Relaxed structures: CuGa2 with Fe on 1 of 7 Cu sites and Sb on 1 of 14 Ga sites

The cell and atoms relaxed within their starting symmetry. The learned potential PET-MAD chose the sites of any additives.

The crystal (Cu6FeGa13Sb), relaxed in r2SCAN:
21
Lattice="6.3772 -0.0135 0.0102 1.2605 6.9179 -0.0839 2.5583 2.0251 7.439" pbc="T T T"
Ga 4.34 1.742 0.426
Ga 6.982 4.661 0.82
Cu 5.054 6.281 0.908
Ga 1.872 0.95 1.56
Ga 4.456 3.885 1.7
Fe 2.562 5.514 2.07
Ga 6.992 7.15 2.394
Ga 1.976 3.143 2.792
Cu 6.376 4.735 3.26
Ga 4.485 6.467 3.46
Ga 5.748 2.326 3.816
Cu 3.937 4.065 4.178
Ga 8.336 5.841 4.457
Ga 3.198 1.664 4.912
Cu 7.579 3.34 5.281
Ga 5.872 5.214 5.659
Ga 8.255 7.862 5.911
Cu 5.178 2.698 6.314
Sb 3.197 4.478 6.726
Ga 5.663 7.282 7.048
Cu 8.837 2.008 7.409
